Relaxed structures from a DFT study of Te on Ag's site at the intrinsic stacking fault on (111) in Ag (Fm-3m)

They can include metastable forms, forms that only their symmetry keeps from distorting, and reference structures, such as a clean host or a free molecule. Many lattices were held, and may come from another functional. Learned potentials proposed many of the starting structures, and made any amorphous part.

A periodic cell with the fault and a point defect at one site (131 Ag and 1 Te atoms), relaxed in r2SCAN:
132
Lattice="8.7106 -5.0291 0 0 10.0582 0 0 0 26.1051" pbc="T T T"
Ag 8.71 -3.352 2.345
Ag 4.356 -0.838 2.349
Ag 2.905 1.677 2.345
Ag 1.452 4.191 2.349
Ag 7.258 4.191 2.349
Ag 1.452 9.219 2.345
Ag 5.807 -3.352 2.352
Ag 7.258 -0.838 2.352
Ag 5.808 1.677 2.352
Ag 4.356 4.191 2.352
Ag 0 6.705 2.352
Ag 2.903 6.705 2.352
Ag 7.259 -4.19 4.715
Ag 2.903 -1.677 4.715
Ag 5.806 -1.676 4.72
Ag 1.452 0.838 4.707
Ag 4.355 0.839 4.715
Ag 7.259 0.838 4.718
Ag 0 3.353 4.715
Ag 2.904 3.353 4.715
Ag 5.809 3.354 4.72
Ag 1.452 5.866 4.72
Ag 4.355 5.867 4.718
Ag 0 8.382 4.715
Ag 7.251 -2.51 7.076
Ag 2.906 -0.002 7.076
Ag 5.809 0.002 7.085
Ag 8.708 0 7.085
Ag 1.452 2.518 7.076
Ag 4.364 2.519 7.076
Ag 7.26 2.512 7.085
Ag 2.906 5.029 7.085
Ag 5.806 5.031 7.085
Ag 8.708 5.028 7.076
Ag 1.452 7.534 7.076
Ag 4.354 7.541 7.085
Ag 8.676 -3.333 9.405
Ag 2.938 1.696 9.405
Ag 1.452 9.18 9.405
Ag 4.363 -0.843 9.455
Ag 7.255 -0.834 9.456
Ag 5.813 1.677 9.456
Ag 8.709 1.671 9.456
Ag 1.452 4.2 9.455
Ag 4.359 4.195 9.456
Ag 7.251 4.186 9.455
Ag 2.906 6.7 9.456
Ag 5.801 6.706 9.456
Ag 5.801 -1.673 11.851
Ag 8.669 -1.619 11.852
Te 1.452 0.838 11.857
Ag 4.425 0.846 11.852
Ag 7.259 0.838 11.85
Ag 8.682 3.288 11.852
Ag 2.945 3.41 11.852
Ag 5.813 3.356 11.851
Ag 1.452 5.86 11.851
Ag 4.355 5.867 11.85
Ag 7.189 5.875 11.852
Ag 2.932 8.317 11.852
Ag 7.254 -0.833 14.249
Ag 5.814 1.678 14.249
Ag 8.708 1.67 14.249
Ag 4.36 4.196 14.249
Ag 2.906 6.699 14.249
Ag 5.8 6.707 14.249
Ag 8.675 -3.332 14.302
Ag 4.364 -0.843 14.251
Ag 2.939 1.697 14.302
Ag 1.452 4.201 14.251
Ag 7.251 4.186 14.251
Ag 1.452 9.179 14.302
Ag 2.91 -1.678 16.628
Ag 5.81 -1.678 16.628
Ag 1.452 0.838 16.631
Ag 4.361 0.833 16.628
Ag 7.259 0.838 16.625
Ag 0.002 3.36 16.628
Ag 2.902 3.36 16.628
Ag 5.804 3.351 16.628
Ag 8.704 3.351 16.628
Ag 1.452 5.871 16.628
Ag 4.355 5.867 16.625
Ag 7.254 5.862 16.628
Ag 4.355 -2.515 18.991
Ag 7.26 -2.515 18.991
Ag 0 0 18.996
Ag 2.904 0 18.996
Ag 5.807 0.001 18.991
Ag 1.452 2.515 18.996
Ag 4.354 2.514 18.991
Ag 7.26 2.514 18.991
Ag -0.001 5.029 18.991
Ag 2.904 5.029 18.991
Ag 5.807 5.03 18.991
Ag 1.452 7.545 18.991
Ag 5.807 -3.352 21.356
Ag 1.452 -0.839 21.363
Ag 4.356 -0.838 21.359
Ag 7.259 -0.838 21.356
Ag 0 1.677 21.363
Ag 2.904 1.677 21.363
Ag 5.807 1.677 21.356
Ag 1.452 4.191 21.359
Ag 4.356 4.191 21.356
Ag 7.259 4.191 21.359
Ag 0 6.705 21.356
Ag 2.903 6.705 21.356
Ag 7.257 -4.191 23.725
Ag 2.904 -1.678 23.725
Ag 5.807 -1.676 23.724
Ag 1.452 0.838 23.725
Ag 4.357 0.838 23.725
Ag 7.259 0.838 23.721
Ag -0.001 3.354 23.725
Ag 2.904 3.354 23.725
Ag 5.807 3.353 23.724
Ag 1.452 5.867 23.724
Ag 4.355 5.867 23.721
Ag -0.001 8.381 23.725
Ag 4.355 -2.515 26.09
Ag 7.257 -2.514 26.089
Ag 0 0 26.088
Ag 2.904 0 26.088
Ag 5.807 0 26.09
Ag 1.452 2.515 26.088
Ag 4.357 2.515 26.089
Ag 7.259 2.514 26.09
Ag 0 5.029 26.09
Ag 2.904 5.029 26.09
Ag 5.807 5.029 26.09
Ag 1.452 7.542 26.089

A periodic cell with the fault and a point defect at one site (131 Ag and 1 Te atoms), relaxed in r2SCAN:
132
Lattice="8.7106 -5.0291 0 0 10.0582 0 0 0 26.1051" pbc="T T T"
Ag 5.807 -3.353 2.344
Ag 1.452 -0.839 2.342
Ag 4.355 -0.839 2.342
Ag 7.257 -0.837 2.347
Ag 0 1.677 2.342
Ag 2.904 1.676 2.333
Ag 5.808 1.677 2.342
Ag 1.451 4.191 2.342
Ag 4.356 4.191 2.342
Ag 7.261 4.192 2.347
Ag 0 6.705 2.344
Ag 2.904 6.703 2.347
Ag 7.257 -4.189 4.713
Ag 5.806 -1.679 4.713
Ag 8.702 -1.671 4.703
Ag 1.449 0.837 4.701
Ag 4.358 0.837 4.701
Ag 7.261 0.84 4.713
Ag 2.904 3.355 4.701
Ag 5.816 3.358 4.703
Ag 1.449 5.868 4.713
Ag 4.358 5.868 4.713
Ag 0.001 8.379 4.713
Ag 2.904 8.372 4.703
Ag 2.904 -0.041 7.031
Ag 1.417 2.535 7.031
Ag 4.39 2.535 7.031
Ag 7.254 -2.515 7.086
Ag 5.818 -0.006 7.079
Ag 8.709 0.004 7.086
Ag 7.264 2.514 7.086
Ag 2.904 5.041 7.079
Ag 5.809 5.033 7.086
Ag 8.7 5.023 7.079
Ag 1.449 7.54 7.086
Ag 4.358 7.54 7.086
Ag 5.807 -3.353 9.475
Ag 8.643 -3.352 9.476
Ag 4.389 -0.897 9.476
Ag 7.258 -0.838 9.475
Te 2.904 1.676 9.481
Ag 5.875 1.677 9.476
Ag 1.417 4.249 9.476
Ag 4.39 4.249 9.476
Ag 7.259 4.191 9.475
Ag 0 6.705 9.475
Ag 2.904 6.705 9.475
Ag 1.418 9.161 9.476
Ag 5.809 -1.681 11.869
Ag 8.699 -1.669 11.877
Ag 1.415 0.817 11.925
Ag 4.392 0.817 11.925
Ag 7.264 0.839 11.869
Ag 8.709 3.348 11.869
Ag 2.904 3.395 11.925
Ag 5.819 3.36 11.877
Ag 1.449 5.871 11.869
Ag 4.358 5.871 11.869
Ag 7.254 5.868 11.869
Ag 2.904 8.368 11.877
Ag 5.807 -3.353 14.248
Ag 0 6.705 14.248
Ag 8.705 -3.348 14.254
Ag 4.354 -0.845 14.254
Ag 7.253 -0.835 14.254
Ag 2.904 1.676 14.257
Ag 5.812 1.681 14.254
Ag 1.445 4.193 14.254
Ag 4.362 4.193 14.254
Ag 7.265 4.194 14.254
Ag 2.904 6.699 14.254
Ag 1.453 9.213 14.254
Ag 7.26 -4.189 16.621
Ag 2.904 -1.676 16.62
Ag 5.805 -1.677 16.621
Ag 1.452 0.838 16.624
Ag 4.356 0.838 16.624
Ag 7.258 0.84 16.621
Ag 0 3.353 16.62
Ag 2.904 3.353 16.624
Ag 5.807 3.353 16.62
Ag 1.451 5.866 16.621
Ag 4.356 5.866 16.621
Ag 0.002 8.382 16.621
Ag 4.355 -2.515 18.984
Ag 7.258 -2.514 18.984
Ag 0 0 18.988
Ag 2.904 -0.001 18.992
Ag 5.807 0 18.988
Ag 1.451 2.515 18.992
Ag 4.356 2.515 18.992
Ag 7.259 2.515 18.984
Ag -0.001 5.029 18.984
Ag 2.904 5.029 18.988
Ag 5.808 5.029 18.984
Ag 1.452 7.543 18.984
Ag 5.807 -3.353 21.349
Ag 0 6.705 21.349
Ag 8.71 -3.353 21.353
Ag 4.356 -0.839 21.353
Ag 7.259 -0.838 21.353
Ag 2.904 1.676 21.354
Ag 5.808 1.676 21.353
Ag 1.451 4.192 21.353
Ag 4.356 4.192 21.353
Ag 7.259 4.191 21.353
Ag 2.904 6.705 21.353
Ag 1.451 9.219 21.353
Ag 7.259 -4.19 23.718
Ag 5.807 -1.677 23.718
Ag 8.709 -1.676 23.717
Ag 1.451 0.838 23.716
Ag 4.356 0.838 23.716
Ag 7.259 0.839 23.718
Ag 2.904 3.353 23.716
Ag 5.808 3.353 23.717
Ag 1.451 5.867 23.718
Ag 4.356 5.867 23.718
Ag 0 8.381 23.718
Ag 2.904 8.38 23.717
Ag 7.258 -2.514 26.085
Ag 0 0 26.082
Ag 2.904 -0.002 26.078
Ag 5.807 0 26.082
Ag 8.71 0 26.085
Ag 1.45 2.515 26.078
Ag 4.357 2.515 26.078
Ag 7.26 2.515 26.085
Ag 2.904 5.029 26.082
Ag 5.808 5.029 26.085
Ag 1.452 7.543 26.085
Ag 4.355 7.543 26.085

A periodic cell with the fault and a point defect at one site (131 Ag and 1 Te atoms), relaxed in r2SCAN:
132
Lattice="8.7106 -5.0291 0 0 10.0582 0 0 0 26.1051" pbc="T T T"
Ag 5.798 -3.348 2.33
Ag 1.454 -0.84 2.328
Ag 4.358 -0.836 2.34
Ag 7.256 -0.837 2.34
Ag 0 1.679 2.328
Ag 2.912 1.681 2.33
Ag 5.808 1.673 2.34
Ag 1.455 4.192 2.34
Ag 4.353 4.193 2.34
Ag 7.256 4.189 2.328
Ag 0 6.695 2.33
Ag 2.903 6.702 2.34
Ag 7.223 -4.17 4.657
Ag 2.914 -1.682 4.706
Ag 5.805 -1.672 4.713
Ag 4.36 0.838 4.713
Ag 7.256 0.834 4.713
Ag 1.488 0.859 4.657
Ag 5.797 3.347 4.706
Ag 0 3.365 4.706
Ag 2.905 3.357 4.713
Ag 1.455 5.863 4.713
Ag 4.35 5.867 4.713
Ag 0 8.341 4.657
Ag 4.355 -2.514 7.104
Ag 7.225 -2.456 7.103
Te 0 0 7.104
Ag 2.972 0 7.103
Ag 5.807 0 7.103
Ag 4.355 2.515 7.104
Ag 7.225 2.456 7.103
Ag 1.486 2.573 7.103
Ag 0 5.029 7.104
Ag 2.904 5.029 7.103
Ag 5.739 5.029 7.103
Ag 1.486 7.485 7.103
Ag 5.796 -3.346 9.5
Ag 1.488 -0.859 9.55
Ag 4.36 -0.837 9.493
Ag 7.256 -0.834 9.493
Ag 0 1.718 9.55
Ag 2.914 1.683 9.5
Ag 5.805 1.672 9.493
Ag 1.455 4.195 9.493
Ag 4.35 4.192 9.493
Ag 7.223 4.17 9.55
Ag 0 6.693 9.5
Ag 2.905 6.701 9.493
Ag 7.256 -4.189 11.88
Ag 2.913 -1.682 11.881
Ag 5.808 -1.673 11.87
Ag 1.454 0.84 11.88
Ag 4.358 0.836 11.87
Ag 7.256 0.837 11.87
Ag 5.798 3.347 11.881
Ag 0 3.363 11.881
Ag 2.903 3.356 11.87
Ag 1.455 5.866 11.87
Ag 4.353 5.865 11.87
Ag 0 8.379 11.88
Ag 5.807 -3.353 14.243
Ag 4.354 -0.836 14.247
Ag 7.258 -0.84 14.247
Ag 2.904 1.676 14.243
Ag 5.809 1.676 14.247
Ag 1.453 4.189 14.247
Ag 4.356 4.193 14.247
Ag 0 6.705 14.243
Ag 2.901 6.706 14.247
Ag 1.452 -0.838 14.251
Ag 0 1.677 14.251
Ag 7.259 4.191 14.251
Ag 7.258 -4.19 16.62
Ag 2.904 -1.676 16.618
Ag 5.806 -1.677 16.613
Ag 1.453 0.839 16.62
Ag 4.356 0.839 16.613
Ag 7.259 0.838 16.613
Ag 0 3.353 16.618
Ag 2.904 3.353 16.613
Ag 5.807 3.353 16.618
Ag 1.451 5.867 16.613
Ag 4.355 5.868 16.613
Ag 0 8.381 16.62
Ag 4.355 -2.515 18.982
Ag 7.258 -2.514 18.982
Ag 0 0 18.983
Ag 2.905 0 18.982
Ag 5.807 0 18.978
Ag 1.452 2.516 18.982
Ag 4.355 2.514 18.982
Ag 7.258 2.514 18.982
Ag 0 5.029 18.982
Ag 2.904 5.029 18.978
Ag 5.806 5.029 18.982
Ag 1.452 7.543 18.982
Ag 5.806 -3.352 21.345
Ag 1.452 -0.839 21.344
Ag 4.356 -0.838 21.347
Ag 7.258 -0.838 21.347
Ag 0 1.677 21.344
Ag 2.905 1.677 21.345
Ag 5.807 1.676 21.347
Ag 1.452 4.191 21.347
Ag 4.355 4.192 21.347
Ag 7.258 4.191 21.344
Ag 0 6.704 21.345
Ag 2.903 6.705 21.347
Ag 7.257 -4.19 23.706
Ag 2.903 -1.676 23.71
Ag 5.806 -1.676 23.713
Ag 1.453 0.839 23.706
Ag 4.356 0.839 23.713
Ag 7.259 0.837 23.713
Ag 0 3.352 23.71
Ag 2.905 3.353 23.713
Ag 5.808 3.353 23.71
Ag 1.452 5.866 23.713
Ag 4.355 5.868 23.713
Ag 0 8.38 23.706
Ag 4.353 -2.513 26.08
Ag 7.258 -2.514 26.075
Ag 0 0 26.066
Ag 2.904 0 26.075
Ag 5.807 0 26.077
Ag 1.452 2.515 26.075
Ag 4.358 2.516 26.08
Ag 7.259 2.514 26.075
Ag 0 5.027 26.08
Ag 2.904 5.029 26.077
Ag 5.807 5.029 26.075
Ag 1.452 7.543 26.075

A periodic cell with the fault and a point defect at one site (131 Ag and 1 Te atoms), relaxed in r2SCAN:
132
Lattice="8.7106 -5.0291 0 0 10.0582 0 0 0 26.1051" pbc="T T T"
Ag 5.807 -3.353 2.359
Ag 8.643 -3.353 2.359
Ag 4.389 -0.897 2.359
Ag 7.259 -0.838 2.359
Te 2.904 1.676 2.36
Ag 5.875 1.676 2.359
Ag 1.418 4.25 2.359
Ag 4.389 4.25 2.359
Ag 7.259 4.191 2.359
Ag 0 6.705 2.359
Ag 2.904 6.705 2.359
Ag 1.418 9.161 2.359
Ag 5.809 -1.681 4.749
Ag 7.264 0.839 4.749
Ag 8.709 3.348 4.749
Ag 1.449 5.871 4.749
Ag 4.358 5.871 4.749
Ag 7.254 5.868 4.749
Ag 8.7 -1.67 4.756
Ag 1.416 0.818 4.806
Ag 4.391 0.818 4.806
Ag 2.904 3.394 4.806
Ag 5.818 3.359 4.756
Ag 2.904 8.369 4.756
Ag 4.358 -2.515 7.122
Ag 7.257 -2.517 7.122
Ag 2.904 -0.003 7.134
Ag 5.816 -0.005 7.132
Ag 1.449 2.516 7.134
Ag 4.358 2.516 7.134
Ag 7.261 2.512 7.122
Ag 0.001 5.032 7.122
Ag 2.904 5.04 7.132
Ag 5.806 5.032 7.122
Ag 8.702 5.024 7.132
Ag 1.449 7.543 7.122
Ag 5.807 -3.353 9.49
Ag 1.451 -0.839 9.493
Ag 4.356 -0.839 9.493
Ag 7.261 -0.839 9.487
Ag -0.001 1.676 9.493
Ag 2.904 1.676 9.501
Ag 5.808 1.676 9.493
Ag 1.452 4.191 9.493
Ag 4.355 4.191 9.493
Ag 7.257 4.19 9.487
Ag 0 6.705 9.49
Ag 2.904 6.708 9.487
Ag 2.904 -1.676 11.862
Ag 5.808 -1.676 11.858
Ag 1.45 0.837 11.866
Ag 4.357 0.837 11.866
Ag 7.259 0.837 11.858
Ag 0 3.353 11.862
Ag 2.904 3.354 11.866
Ag 5.807 3.353 11.862
Ag 8.71 3.353 11.858
Ag 1.452 5.868 11.858
Ag 4.355 5.868 11.858
Ag 7.258 5.867 11.858
Ag 5.807 -3.353 14.231
Ag 8.709 -3.352 14.235
Ag 4.356 -0.839 14.235
Ag 7.258 -0.838 14.235
Ag 2.904 1.676 14.235
Ag 5.808 1.677 14.235
Ag 1.451 4.192 14.235
Ag 4.356 4.192 14.235
Ag 7.26 4.191 14.235
Ag 0 6.705 14.231
Ag 2.904 6.705 14.235
Ag 1.452 9.219 14.235
Ag 7.259 -4.19 16.603
Ag 5.807 -1.677 16.603
Ag 8.709 -1.676 16.602
Ag 1.451 0.838 16.6
Ag 4.356 0.838 16.6
Ag 7.259 0.839 16.603
Ag 2.904 3.353 16.6
Ag 5.809 3.354 16.602
Ag 1.451 5.867 16.603
Ag 4.356 5.867 16.603
Ag 0.001 8.381 16.603
Ag 2.904 8.38 16.602
Ag 7.258 -2.514 18.97
Ag 0.001 0 18.967
Ag 2.904 -0.002 18.963
Ag 5.807 0 18.967
Ag 8.71 0 18.97
Ag 1.45 2.515 18.963
Ag 4.357 2.515 18.963
Ag 7.26 2.515 18.97
Ag 2.904 5.029 18.967
Ag 5.808 5.029 18.97
Ag 1.452 7.543 18.97
Ag 4.355 7.543 18.97
Ag 5.807 -3.353 21.334
Ag 1.452 -0.839 21.332
Ag 4.355 -0.839 21.332
Ag 7.257 -0.837 21.337
Ag 0 1.677 21.332
Ag 2.904 1.676 21.323
Ag 5.808 1.677 21.332
Ag 1.451 4.191 21.332
Ag 4.356 4.191 21.332
Ag 7.261 4.192 21.337
Ag 0 6.705 21.334
Ag 2.904 6.703 21.337
Ag 7.257 -4.189 23.702
Ag 5.806 -1.679 23.702
Ag 8.702 -1.671 23.692
Ag 1.449 0.837 23.691
Ag 4.358 0.837 23.691
Ag 7.261 0.84 23.702
Ag 2.904 3.356 23.691
Ag 5.816 3.358 23.692
Ag 1.449 5.868 23.702
Ag 4.358 5.868 23.702
Ag 0.001 8.379 23.702
Ag 2.904 8.371 23.692
Ag 2.904 -0.041 26.018
Ag 1.416 2.535 26.018
Ag 4.391 2.535 26.018
Ag 7.254 -2.515 26.074
Ag 5.818 -0.006 26.067
Ag 8.709 0.005 26.074
Ag 7.264 2.514 26.074
Ag 2.904 5.042 26.067
Ag 5.809 5.034 26.074
Ag 8.7 5.023 26.067
Ag 1.449 7.54 26.074
Ag 4.358 7.54 26.074

A periodic cell with the fault and a point defect at one site (131 Ag and 1 Te atoms), relaxed in r2SCAN:
132
Lattice="8.7106 -5.0291 0 0 10.0582 0 0 0 26.1051" pbc="T T T"
Ag 5.796 -3.346 2.384
Ag 1.488 -0.859 2.434
Ag 4.36 -0.838 2.377
Ag 7.256 -0.834 2.377
Ag 0 1.718 2.434
Ag 2.914 1.683 2.384
Ag 5.805 1.672 2.377
Ag 1.455 4.195 2.377
Ag 4.35 4.192 2.377
Ag 7.223 4.17 2.434
Ag 0 6.693 2.384
Ag 2.905 6.701 2.377
Ag 5.808 -1.673 4.749
Ag 4.357 0.836 4.749
Ag 7.256 0.838 4.749
Ag 2.903 3.356 4.749
Ag 1.455 5.867 4.749
Ag 4.353 5.865 4.749
Ag 7.256 -4.189 4.761
Ag 2.913 -1.682 4.76
Ag 1.454 0.84 4.761
Ag 5.798 3.348 4.76
Ag 0 3.363 4.76
Ag 0 8.379 4.761
Ag 4.357 -2.516 7.114
Ag 7.259 -2.514 7.12
Ag 0 0 7.129
Ag 2.904 0 7.12
Ag 5.807 0 7.117
Ag 1.452 2.515 7.12
Ag 4.353 2.513 7.114
Ag 7.258 2.514 7.12
Ag 0 5.031 7.114
Ag 2.904 5.029 7.117
Ag 5.807 5.029 7.12
Ag 1.452 7.543 7.12
Ag 5.808 -3.353 9.485
Ag 1.453 -0.839 9.489
Ag 4.356 -0.839 9.482
Ag 7.259 -0.837 9.482
Ag 0 1.678 9.489
Ag 2.903 1.676 9.485
Ag 5.806 1.676 9.482
Ag 1.451 4.192 9.482
Ag 4.355 4.19 9.482
Ag 7.257 4.19 9.489
Ag 0 6.706 9.485
Ag 2.904 6.705 9.482
Ag 7.258 -4.19 11.855
Ag 2.905 -1.677 11.855
Ag 5.807 -1.676 11.853
Ag 1.453 0.839 11.855
Ag 4.356 0.838 11.853
Ag 7.258 0.838 11.853
Ag 0 3.354 11.855
Ag 2.903 3.353 11.853
Ag 5.806 3.352 11.855
Ag 1.452 5.867 11.853
Ag 4.355 5.867 11.853
Ag 0 8.381 11.855
Ag 5.806 -3.352 14.226
Ag 1.453 -0.839 14.225
Ag 4.356 -0.838 14.228
Ag 7.258 -0.838 14.228
Ag 0 1.677 14.225
Ag 2.905 1.677 14.226
Ag 5.807 1.676 14.228
Ag 1.452 4.191 14.228
Ag 4.355 4.191 14.228
Ag 7.258 4.19 14.225
Ag 0 6.704 14.226
Ag 2.903 6.705 14.228
Ag 7.257 -4.19 16.592
Ag 2.903 -1.676 16.596
Ag 5.806 -1.676 16.599
Ag 1.453 0.839 16.592
Ag 4.356 0.839 16.599
Ag 7.259 0.837 16.599
Ag 0 3.352 16.596
Ag 2.904 3.353 16.599
Ag 5.808 3.353 16.596
Ag 1.451 5.866 16.599
Ag 4.355 5.868 16.599
Ag 0 8.38 16.592
Ag 4.353 -2.513 18.966
Ag 7.258 -2.514 18.961
Ag 0 0 18.952
Ag 2.904 0 18.961
Ag 5.807 0 18.963
Ag 1.452 2.515 18.961
Ag 4.357 2.516 18.966
Ag 7.259 2.514 18.961
Ag 0 5.027 18.966
Ag 2.904 5.029 18.963
Ag 5.807 5.029 18.961
Ag 1.452 7.543 18.961
Ag 5.798 -3.348 21.321
Ag 1.454 -0.84 21.319
Ag 4.357 -0.836 21.331
Ag 7.256 -0.838 21.331
Ag 0 1.679 21.319
Ag 2.913 1.682 21.321
Ag 5.808 1.673 21.331
Ag 1.455 4.192 21.331
Ag 4.353 4.193 21.331
Ag 7.256 4.189 21.319
Ag 0 6.695 21.321
Ag 2.903 6.702 21.331
Ag 7.223 -4.17 23.647
Ag 1.488 0.859 23.647
Ag 0 8.34 23.647
Ag 2.914 -1.683 23.696
Ag 5.805 -1.672 23.703
Ag 4.36 0.838 23.703
Ag 7.256 0.834 23.703
Ag 5.796 3.346 23.696
Ag 0 3.365 23.696
Ag 2.905 3.357 23.703
Ag 1.455 5.863 23.703
Ag 4.35 5.867 23.703
Ag 4.355 -2.515 26.093
Ag 7.225 -2.456 26.093
Te 0 0 26.093
Ag 2.972 0 26.093
Ag 5.807 0 26.093
Ag 4.355 2.515 26.093
Ag 7.225 2.456 26.093
Ag 1.486 2.573 26.093
Ag 0 5.029 26.093
Ag 2.904 5.029 26.093
Ag 5.739 5.029 26.093
Ag 1.486 7.485 26.093
